Monoclinic Lu3AgO6 from first principles

This crystal was derived from La3AgO6 (P-1; itself a constructed crystal) by replacing La by Lu.

Method
We optimised the atoms and lattice with plane-wave r2SCAN in our DFT code, keeping the symmetry. We then ran the hybrid HSE06 (our DFT code) and the hybrid DD-PBE0+SOC (our DFT code) on the result. For comparison we relaxed it with PBEsol (our DFT code).

Computing times, on virtual CPUs of a shared AMD EPYC server
Method | k-points | One run
r2SCAN (our DFT code) | 7×5×4 | 53 s on 1 CPU
PBEsol (our DFT code) | 7×5×4 | 34 s on 1 CPU
rMS-RPBEl (VASP) | 7×5×4 | not given
r2SCAN (our DFT code, second run) | 7×5×4 | 28 s on 1 CPU
HSE06 (our DFT code) | 4×3×3 | 50 s on 1 CPU
DD-PBE0+SOC (our DFT code) | 4×3×2 | 2 min on 2 CPUs
One run is the wall time to compute the 10-atom cell from scratch, at fixed geometry with those k-points, plus any analysis of its bands, orbitals and charges, which differs between methods. One run of DD-PBE0+SOC (our DFT code) leaves out the run for its permittivity. Semilocal runs correct the energies, forces and stresses of HSE06 (our DFT code) for a coarse k-mesh, and a single run's time leaves them out.

A machine-learned potential finds that this structure, once disturbed, distorts and gains at least 59 meV per atom. DD-PBE0 is a dielectric-dependent global hybrid on PBE, whose share of exact exchange is 1/ε∞. By the cell's electronic permittivity in r2SCAN, 1/ε∞ is 18.4%. The HSE06 k-mesh is coarse, which can put its gap about 0.05 eV off.

Structure
Monoclinic, P2/m (No. 10), with a = 3.525 Å, b = 5.439 Å, c = 6.858 Å, β = 102.2°
O 4o (0.131, 0.253, 0.816), 2l (1/2, 0.255, 1/2)
Ag 1a (0, 0, 0)
Lu 1c (0, 0, 1/2), 2n (0.395, 1/2, 0.247)

Ag has 4 O at 1.99 Å.

Properties
Property | Method and value
Band gap (eV) | r2SCAN gives 1.17, HSE06 gives 2.21, PBEsol gives 0.91, DD-PBE0+SOC gives 2.39
Formation energy (eV/atom) | r2SCAN gives −2.874, PBEsol gives −2.683
Volume per atom (Å³) | r2SCAN gives 12.85, PBEsol gives 12.69
Harmonic-mean electron mass (m_e) | r2SCAN gives 0.998, HSE06 gives 0.883, PBEsol gives 1.060
Harmonic-mean hole mass (m_e) | HSE06 gives 1.78, PBEsol gives 1.89
Highest TO phonon at Γ (cm⁻¹) | r2SCAN gives 681, PBEsol gives 674

In r2SCAN the gap is direct; the valence edge is mainly O p; the conduction edge is mainly O p and Ag d.

Stability
At 0 K, r2SCAN finds it unstable, with imaginary vibration at the zone centre (down to 160i cm⁻¹).